Relaxed structures: I-42d CuAlS2(101) on Pnma LaScO3(001)

3 cells of CuAlS2(101) on 2 of LaScO3(001), with [13-1] along [110]; the film is strained by +2.1% and −1.1% in the plane and −0.7% along its normal. The learned potential PET-MAD placed the film on the substrate, for up to three pairs of terminations. DFT then relaxed up to 6 Å on each side of the interface, with the rest of the substrate held and the rest of the film rigid, and the same atoms of each slab alone.

The strained slab of I-42d CuAlS2(101) alone (24 Al, 24 Cu and 48 S atoms), relaxed in r2SCAN+rVV10:
96
Lattice="5.7861 8.0829 0 -5.7861 8.0829 0 0 0 32" pbc="T T F"
S 0.796 3.99 7.096
S 0.797 9.378 7.095
S 0.797 14.767 7.095
S -2.739 4.006 8.087
S 3.048 6.701 8.087
S -2.738 9.395 8.087
Al -0.771 3.054 8.239
Al -0.77 8.443 8.239
Al -0.77 13.831 8.239
Al 1.408 5.329 8.733
Al -4.378 8.023 8.733
Al 1.408 10.717 8.733
S -0.397 1.214 9.412
S -0.397 6.603 9.412
S -0.396 11.992 9.412
Cu -2.198 5.257 9.927
Cu 3.588 7.951 9.928
Cu -2.198 10.646 9.927
S 1.916 4.049 10.56
S -3.87 6.744 10.56
S 1.916 9.438 10.56
Cu 0.16 2.654 11.099
Cu 0.16 8.042 11.099
Cu 0.16 13.431 11.099
S -1.602 4 11.77
S 4.184 6.695 11.77
S -1.602 9.389 11.77
Al 2.451 5.353 12.319
Al -3.335 8.047 12.319
Al 2.451 10.741 12.319
S 0.714 1.284 12.915
S 0.714 6.673 12.915
S 0.714 12.062 12.915
Al -1.038 5.362 13.49
Al 4.748 8.056 13.49
Al -1.038 10.751 13.49
S -2.765 6.712 14.046
S 3.021 9.406 14.046
S -2.765 12.101 14.046
Cu 1.267 2.668 14.671
Cu 1.267 8.056 14.671
Cu 1.267 13.445 14.671
S -0.483 4.049 15.247
S -0.483 9.438 15.247
S -0.483 14.826 15.247
Cu 3.578 5.345 15.84
Cu -2.208 8.04 15.84
Cu 3.578 10.734 15.84
S 1.826 6.704 16.448
S -3.96 9.398 16.448
S 1.826 12.093 16.448
Al 0.098 5.358 16.997
Al -5.688 8.053 16.997
Al 0.098 10.747 16.997
S -1.639 6.673 17.595
S 4.147 9.367 17.595
S -1.639 12.062 17.595
Al -3.391 5.362 18.17
Al 2.395 8.056 18.17
Al -3.391 10.751 18.17
S 0.669 4.018 18.725
S 0.669 9.406 18.725
S 0.669 14.795 18.725
Cu -1.086 2.668 19.35
Cu -1.086 8.056 19.35
Cu -1.086 13.445 19.35
S -2.836 4.049 19.926
S 2.95 6.744 19.926
S -2.836 9.438 19.926
Cu 1.229 5.343 20.536
Cu -4.557 8.037 20.536
Cu 1.229 10.731 20.536
S -0.528 1.323 21.113
S -0.528 6.712 21.113
S -0.528 12.101 21.113
Al -2.246 5.361 21.672
Al 3.54 8.055 21.672
Al -2.246 10.75 21.672
S 1.755 3.928 22.264
S -4.031 6.622 22.264
S 1.755 9.317 22.264
Al 0.039 2.571 22.954
Al 0.039 7.959 22.954
Al 0.039 13.348 22.954
S -1.799 3.895 23.355
S 3.987 6.589 23.355
S -1.799 9.283 23.355
Cu 1.882 5.679 23.645
Cu -3.905 8.373 23.645
Cu 1.882 11.067 23.645
Cu -0.664 5.449 24.271
Cu 5.122 8.143 24.271
Cu -0.664 10.838 24.271
S 0.614 1.633 24.881
S 0.614 7.022 24.881
S 0.614 12.41 24.881

The interface (24 Al, 24 Cu, 28 La, 84 O, 48 S and 28 Sc atoms), relaxed in r2SCAN+rVV10:
236
Lattice="5.7861 8.0829 0 -5.7861 8.0829 0 0 0 51.2" pbc="T T F"
O 1.977 3.937 6.747
O -2.151 8.166 6.679
O 3.635 8.166 6.679
O 1.977 12.02 6.747
O 0.246 6.12 7.189
O 0.246 14.203 7.189
La -3.096 6.165 7.59
La 2.69 6.165 7.59
Sc -0.337 8.001 7.637
Sc 5.449 8.001 7.637
La -2.749 10.245 7.638
La 3.037 10.245 7.638
Sc 0.191 4.121 7.664
Sc 0.191 12.204 7.664
O -0.193 2.027 7.919
O -0.193 10.11 7.919
O -1.712 4.418 8.713
O -1.712 12.501 8.713
O -1.502 7.495 9.122
O 4.284 7.495 9.122
O -4.471 7.734 9.163
O 1.315 7.734 9.163
O 1.11 4.314 9.421
O 1.11 12.397 9.421
O -3.06 10.104 9.948
O 2.726 10.104 9.948
La -0.176 6.053 10.424
La -0.176 14.135 10.424
La 0.249 2.026 10.502
Sc -2.858 4.052 10.486
Sc -2.887 8.072 10.507
Sc 2.899 8.072 10.507
La 0.249 10.109 10.502
Sc -2.858 12.135 10.486
O -2.739 6.041 11.069
O 3.047 6.041 11.069
O -1.159 3.619 11.616
O -1.159 11.702 11.616
O -1.198 8.579 11.696
O 4.588 8.579 11.696
O 1.713 3.614 12.159
O -4.073 8.51 12.159
O 1.713 8.51 12.159
O 1.713 11.697 12.159
O 0.188 6.062 12.752
O 0.188 14.145 12.752
Sc 0 0 13.316
Sc 0 4.041 13.316
Sc 0 8.083 13.316
La -2.639 10.104 13.254
La 3.147 10.104 13.254
Sc 0 12.124 13.316
La -3.147 6.062 13.378
La 2.639 6.062 13.378
O -0.188 2.021 13.88
O -0.188 10.104 13.88
O -1.713 4.469 14.473
O -1.713 7.655 14.473
O 4.073 7.655 14.473
O -1.713 12.552 14.473
O 1.18 4.469 14.995
O -4.606 7.655 14.995
O 1.18 7.656 14.995
O 1.18 12.552 14.995
O -3.081 10.104 15.588
O 2.705 10.104 15.588
La -0.254 6.062 16.09
La -0.254 14.145 16.09
La 0.254 2.021 16.214
Sc -2.893 4.041 16.152
Sc 2.893 4.041 16.152
Sc -2.893 8.083 16.152
Sc 2.893 8.083 16.152
La 0.254 10.104 16.214
O -2.705 6.062 16.716
O 3.081 6.062 16.716
O -1.18 3.614 17.309
O -1.18 8.51 17.309
O 4.606 8.51 17.309
O -1.18 11.697 17.309
O 1.713 3.614 17.832
O -4.073 8.51 17.832
O 1.713 8.51 17.832
O 1.713 11.697 17.832
O 0.188 6.062 18.424
O 0.188 14.145 18.424
La -2.639 10.104 18.926
La 3.147 10.104 18.926
Sc 0 0 18.988
Sc 0 4.041 18.988
Sc 0 8.083 18.988
Sc 0 12.124 18.988
La -3.147 6.062 19.05
La 2.639 6.062 19.05
O -0.188 2.021 19.552
O -0.188 10.104 19.552
O -1.713 4.469 20.145
O -1.713 7.655 20.145
O 4.073 7.655 20.145
O -1.713 12.552 20.145
O 1.217 12.49 20.648
O 1.208 4.461 20.65
O -4.582 7.689 20.678
O 1.221 7.695 20.652
O -3.142 10.116 21.335
O 2.828 10.088 21.287
La -0.303 6.073 21.718
La -0.235 14.133 21.704
Sc 2.935 8.072 21.842
La 0.338 10.067 21.827
Sc -2.871 12.123 21.847
Sc 2.894 12.077 21.849
La 0.193 2.056 21.871
Sc -2.853 8.131 21.904
O -2.779 6.047 22.355
O 3.079 6.062 22.366
O -1.079 3.852 22.784
O 4.794 8.243 22.829
O -0.991 8.419 22.799
O -0.958 11.799 22.772
O 1.737 8.543 23.542
O 1.673 3.87 23.563
O 1.851 11.662 23.717
O -3.78 8.343 23.769
O -0.408 6.121 24.213
O 0.426 14.073 24.181
Sc -0.161 4.039 24.533
Sc -5.687 8.068 24.503
Sc -0.103 12.197 24.539
La -2.996 5.857 24.626
Sc -0.011 8.045 24.588
O -0.105 2.008 24.665
La 2.676 6.051 24.718
La -3.215 10.359 25.132
La 3.026 9.807 25.236
O -1.894 12.33 25.317
O 4.311 7.491 25.707
O -1.17 9.27 25.713
O -1.763 3.886 25.857
O 1.383 7.841 26.085
S 0.933 11.285 26.83
S 0.985 5.027 26.861
S -4.607 8.332 26.982
Al -0.791 9.847 27.338
Al -1.067 4.339 27.435
Al 4.885 7.504 27.385
Al 1.423 7.314 27.816
S -2.616 5.877 27.923
S -2.568 11.042 28.02
S 3.221 8.746 28.129
Al 1.406 12.715 28.544
Al -4.327 9.844 28.664
S -0.252 8.41 28.93
S -0.441 13.951 28.909
S -0.374 3.026 29.143
Cu -2.061 7.216 29.717
Cu -2.187 12.629 29.687
S 1.904 6.006 30
Cu 3.621 9.973 29.97
S 1.849 11.339 30.273
S -3.839 8.495 30.365
Cu 0.346 4.526 30.764
Cu 0.18 9.784 30.766
Cu 0.151 15.184 30.776
S -1.508 5.808 31.434
S -1.545 11.225 31.405
S 4.227 8.46 31.51
Al 2.44 7.114 31.898
Al -3.269 9.903 32.028
Al 2.517 12.601 32.016
S 0.756 3.104 32.58
S 0.756 8.493 32.58
S 0.756 13.882 32.58
Al -0.996 1.794 33.155
Al -0.996 7.182 33.155
Al -0.996 12.571 33.155
S 3.063 5.838 33.71
S -2.723 8.532 33.71
S 3.063 11.227 33.71
Cu 1.309 4.488 34.335
Cu -4.477 7.182 34.335
Cu 1.309 9.877 34.335
S -0.441 5.869 34.911
S 5.345 8.564 34.911
S -0.441 11.258 34.911
Cu -2.166 4.471 35.504
Cu 3.62 7.165 35.504
Cu -2.166 9.86 35.504
S 1.868 3.136 36.113
S -3.918 5.83 36.113
S 1.868 8.524 36.113
Al 0.14 1.79 36.662
Al 0.14 7.178 36.662
Al 0.14 12.567 36.662
S -1.597 3.104 37.259
S -1.597 8.493 37.259
S -1.597 13.882 37.259
Al 2.437 4.488 37.834
Al -3.349 7.182 37.834
Al 2.437 9.877 37.834
S 0.711 5.838 38.389
S -5.076 8.532 38.389
S 0.71 11.227 38.389
Cu -1.044 4.488 39.014
Cu 4.742 7.182 39.014
Cu -1.044 9.877 39.014
S -2.794 5.869 39.591
S 2.992 8.564 39.591
S -2.794 11.258 39.591
Cu 1.271 1.774 40.2
Cu 1.271 7.163 40.2
Cu 1.271 12.551 40.2
S -0.486 3.143 40.777
S -0.486 8.532 40.777
S -0.486 13.921 40.777
Al -2.204 7.181 41.337
Al 3.582 9.875 41.337
Al -2.204 12.57 41.337
S 1.797 5.748 41.929
S -3.989 8.442 41.929
S 1.797 11.137 41.929
Al 0.081 4.391 42.619
Al 0.081 9.779 42.619
Al 0.081 15.168 42.619
S -1.757 5.715 43.019
S 4.029 8.409 43.019
S -1.757 11.104 43.019
Cu 1.924 7.499 43.31
Cu -3.863 10.193 43.31
Cu 1.924 12.887 43.31
Cu -0.623 1.881 43.936
Cu -0.622 7.269 43.936
Cu -0.623 12.658 43.936
S 0.656 3.453 44.545
S 0.656 8.842 44.545
S 0.656 14.231 44.545

The interface (24 Al, 24 Cu, 28 La, 84 O, 48 S and 28 Sc atoms), relaxed in r2SCAN+rVV10:
236
Lattice="5.7861 8.0829 0 -5.7861 8.0829 0 0 0 51.2" pbc="T T F"
O 2.025 3.919 6.73
O -3.759 8.209 6.734
O 2.027 8.209 6.734
O 2.025 12.002 6.73
O 0.11 6.065 7.175
O 0.11 14.148 7.175
La -3.025 6.067 7.473
La 2.761 6.067 7.473
La -2.736 10.111 7.547
La 3.05 10.111 7.547
Sc 0.2 4.091 7.631
Sc -5.585 8.038 7.632
Sc 0.201 8.038 7.632
Sc 0.2 12.174 7.631
O -0.251 2.023 7.773
O -0.251 10.106 7.773
O -1.665 4.442 8.739
O -1.662 7.679 8.742
O 4.125 7.679 8.742
O -1.665 12.524 8.739
O 1.122 4.363 9.366
O -4.661 7.756 9.363
O 1.125 7.756 9.363
O 1.122 12.446 9.366
O -3.114 10.105 9.843
O 2.673 10.105 9.843
La -0.278 6.062 10.317
La -0.278 14.145 10.317
Sc -2.869 4.045 10.403
Sc -2.868 8.081 10.403
Sc 2.918 8.081 10.403
Sc -2.869 12.128 10.403
La 0.252 2.023 10.467
La 0.252 10.106 10.467
O -2.688 6.063 10.962
O 3.098 6.063 10.962
O -1.193 3.58 11.576
O -1.192 8.544 11.576
O 4.594 8.544 11.576
O -1.193 11.663 11.576
O 1.713 3.614 12.077
O -4.073 8.51 12.077
O 1.713 8.51 12.077
O 1.713 11.697 12.077
O 0.188 6.062 12.669
O 0.188 14.145 12.669
Sc 0 0 13.234
Sc 0 4.041 13.234
Sc 0 8.083 13.234
La -2.639 10.104 13.171
La 3.147 10.104 13.171
Sc 0 12.124 13.234
La -3.147 6.062 13.296
La 2.639 6.062 13.296
O -0.188 2.021 13.798
O -0.188 10.104 13.798
O -1.713 4.469 14.39
O -1.713 7.655 14.39
O 4.073 7.655 14.39
O -1.713 12.552 14.39
O 1.18 4.469 14.913
O -4.606 7.655 14.913
O 1.18 7.656 14.913
O 1.18 12.552 14.913
O -3.081 10.104 15.506
O 2.705 10.104 15.506
La -0.254 6.062 16.008
La -0.254 14.145 16.008
La 0.254 2.021 16.132
Sc -2.893 4.041 16.07
Sc 2.893 4.041 16.07
Sc -2.893 8.083 16.07
Sc 2.893 8.083 16.07
La 0.254 10.104 16.132
O -2.705 6.062 16.634
O 3.081 6.062 16.634
O -1.18 3.614 17.227
O -1.18 8.51 17.227
O 4.606 8.51 17.227
O -1.18 11.697 17.227
O 1.713 3.614 17.749
O -4.073 8.51 17.749
O 1.713 8.51 17.749
O 1.713 11.697 17.749
O 0.188 6.062 18.342
O 0.188 14.145 18.342
La -2.639 10.104 18.844
La 3.147 10.104 18.844
Sc 0 0 18.906
Sc 0 4.041 18.906
Sc 0 8.083 18.906
Sc 0 12.124 18.906
La -3.147 6.062 18.968
La 2.639 6.062 18.968
O -0.188 2.021 19.47
O -0.188 10.104 19.47
O -1.713 4.469 20.063
O -1.713 7.655 20.063
O 4.073 7.655 20.063
O -1.713 12.552 20.063
O 1.218 4.448 20.562
O -4.589 7.658 20.576
O 1.2 7.717 20.586
O 1.197 12.508 20.581
O -3.077 10.081 21.212
O 2.761 10.101 21.25
La -0.261 6.068 21.612
Sc -2.886 4.039 21.738
Sc -2.892 8.074 21.746
La -0.252 14.13 21.673
La 0.248 1.994 21.806
Sc 2.905 8.078 21.762
La 0.293 10.069 21.825
Sc -2.896 12.095 21.753
O 3.083 6.037 22.257
O -2.773 6.059 22.281
O -1.013 3.869 22.615
O 4.753 8.229 22.697
O -1.099 11.765 22.846
O -1.106 8.389 22.85
O 1.813 3.568 23.502
O -4.039 8.413 23.496
O 1.795 8.5 23.54
O 1.732 11.753 23.522
O 0.385 6.053 23.921
Sc -0.057 4.061 24.329
O 0.087 14.117 24.255
O -0.396 2.069 24.528
Sc 5.686 8.169 24.458
La -3.181 6.018 24.579
La 2.867 6.094 24.575
Sc -0.07 7.959 24.553
Sc -0.115 12.063 24.555
La -2.679 9.992 24.704
La 3.054 10.158 24.838
O -0.197 10.008 24.971
O -1.756 4.385 25.385
O -1.893 7.71 25.525
O 3.914 7.989 25.533
O -1.933 12.222 25.604
Cu -0.755 5.196 26.861
S 1.029 6.474 26.87
Cu -0.089 10.28 26.937
S -4.506 8.792 26.995
S 1.423 11.911 26.985
Cu 5.051 7.768 27.086
Cu -2.504 7.467 27.412
Cu -2.362 12.162 27.415
Cu 2.795 10.576 28.193
S -0.934 3.424 28.328
S -0.944 8.92 28.39
S -1.069 14.112 28.385
Al 0.808 1.999 28.741
Al 0.762 7.487 28.791
Al 0.835 13.001 28.839
S -3.137 6.232 29.276
S -3.254 11.498 29.313
S 2.542 8.762 29.413
Al -1.459 4.858 29.989
Al 4.329 7.501 30.031
Al -1.467 10.303 30.052
S 0.254 0.786 30.581
S 0.259 6.19 30.576
S 0.291 11.631 30.576
Cu 2.015 4.799 31.102
Cu -3.744 7.501 31.11
Cu 2.03 10.222 31.114
S -2.047 3.561 31.751
S 3.72 6.22 31.781
S -2.045 8.951 31.764
Cu -0.298 2.166 32.342
Cu -0.298 7.555 32.342
Cu -0.298 12.943 32.342
S 1.454 3.525 32.951
S -4.333 6.219 32.951
S 1.454 8.914 32.951
Al -2.604 4.873 33.5
Al 3.182 7.568 33.5
Al -2.604 10.262 33.5
S -0.867 6.188 34.097
S 4.919 8.882 34.097
S -0.867 11.577 34.097
Al 0.885 4.877 34.672
Al -4.901 7.572 34.672
Al 0.885 10.266 34.672
S 2.611 6.227 35.227
S -3.175 8.921 35.227
S 2.611 11.616 35.227
Cu -1.42 2.183 35.852
Cu -1.42 7.571 35.852
Cu -1.42 12.96 35.852
S 0.33 3.564 36.429
S 0.33 8.953 36.429
S 0.33 14.341 36.429
Cu 2.055 7.555 37.022
Cu -3.731 10.249 37.022
Cu 2.055 12.943 37.022
S -1.98 6.219 37.63
S 3.806 8.914 37.63
S -1.98 11.608 37.63
Al -0.251 4.873 38.179
Al -0.251 10.262 38.179
Al -0.251 15.651 38.179
S 1.485 6.188 38.776
S -4.301 8.882 38.776
S 1.485 11.577 38.776
Al 3.238 4.877 39.352
Al -2.549 7.572 39.352
Al 3.238 10.266 39.352
S -0.816 3.519 39.897
S -0.816 8.908 39.897
S -0.816 14.296 39.897
Cu 0.944 2.211 40.601
Cu 0.944 7.6 40.601
Cu 0.944 12.989 40.601
S -3.062 6.258 41.109
S 2.724 8.953 41.109
S -3.062 11.647 41.109
Cu -1.392 4.731 41.755
Cu 4.394 7.426 41.755
Cu -1.392 10.12 41.755
S 0.383 0.735 42.248
S 0.383 6.123 42.248
S 0.383 11.512 42.248
Al 2.192 4.857 42.924
Al -3.594 7.551 42.924
Al 2.192 10.246 42.924
Al 0.009 2.59 43.395
Al 0.009 7.979 43.395
Al 0.009 13.367 43.395
S -1.96 3.523 43.606
S 3.826 6.218 43.606
S -1.96 8.912 43.606
S 1.576 3.509 44.55
S -4.21 6.203 44.55
S 1.576 8.897 44.55

The strained slab of I-42d CuAlS2(101) alone (24 Al, 24 Cu and 48 S atoms), relaxed in r2SCAN+rVV10:
96
Lattice="5.7861 8.0829 0 -5.7861 8.0829 0 0 0 32" pbc="T T F"
S 1.381 6.419 7.127
S -4.405 9.113 7.127
S 1.381 11.807 7.127
Cu 0.091 4.835 7.673
Cu 0.091 10.224 7.673
Cu 0.091 15.612 7.673
Cu 2.642 5.049 8.355
Cu -3.144 7.744 8.355
Cu 2.642 10.438 8.355
S -1.041 3.298 8.633
S -1.041 8.687 8.633
S -1.041 14.075 8.633
Al 0.783 1.964 9.049
Al 0.783 7.353 9.049
Al 0.783 12.741 9.049
S -3.29 6.012 9.737
S 2.497 8.706 9.737
S -3.29 11.401 9.737
Al -1.5 4.749 10.329
Al 4.286 7.443 10.329
Al -1.5 10.137 10.329
S 0.208 0.721 10.884
S 0.207 6.11 10.884
S 0.208 11.499 10.884
Cu 1.965 4.743 11.461
Cu -3.821 7.437 11.461
Cu 1.965 10.132 11.461
S -2.09 3.445 12.078
S 3.697 6.139 12.078
S -2.09 8.833 12.078
Cu -0.346 2.056 12.664
Cu -0.346 7.445 12.664
Cu -0.346 12.834 12.664
S 1.405 3.415 13.272
S 1.405 8.804 13.272
S 1.405 14.192 13.272
Al -2.652 4.763 13.821
Al 3.134 7.458 13.821
Al -2.652 10.152 13.821
S -0.916 6.078 14.418
S 4.871 8.773 14.418
S -0.916 11.467 14.418
Al 0.837 4.767 14.993
Al -4.949 7.462 14.993
Al 0.837 10.156 14.993
S 2.563 6.117 15.549
S -3.223 8.812 15.549
S 2.563 11.506 15.549
Cu -1.469 2.073 16.174
Cu -1.469 7.462 16.174
Cu -1.469 12.85 16.174
S 0.281 3.454 16.75
S 0.281 8.843 16.75
S 0.281 14.232 16.75
Cu 2.007 7.445 17.343
Cu -3.78 10.139 17.343
Cu 2.007 12.834 17.343
S -2.028 6.109 17.951
S 3.758 8.804 17.951
S -2.028 11.498 17.951
Al -0.299 4.763 18.5
Al -0.299 10.152 18.5
Al -0.299 15.541 18.5
S 1.437 6.078 19.098
S -4.349 8.773 19.098
S 1.437 11.467 19.098
Al 3.189 4.767 19.673
Al -2.597 7.462 19.673
Al 3.189 10.156 19.673
S -0.865 3.409 20.218
S -0.865 8.798 20.218
S -0.865 14.186 20.218
Cu 0.896 2.101 20.922
Cu 0.896 7.49 20.922
Cu 0.896 12.879 20.922
S -3.11 6.148 21.43
S 2.676 8.843 21.43
S -3.11 11.537 21.43
Cu -1.441 4.621 22.077
Cu 4.346 7.316 22.077
Cu -1.441 10.01 22.077
S 0.335 0.625 22.57
S 0.335 6.013 22.57
S 0.335 11.402 22.57
Al 2.144 4.747 23.246
Al -3.642 7.442 23.246
Al 2.144 10.136 23.246
Al -0.039 2.48 23.717
Al -0.039 7.869 23.717
Al -0.039 13.258 23.717
S -2.008 3.414 23.927
S 3.778 6.108 23.927
S -2.008 8.802 23.927
S 1.528 3.399 24.872
S -4.259 6.093 24.872
S 1.528 8.787 24.872
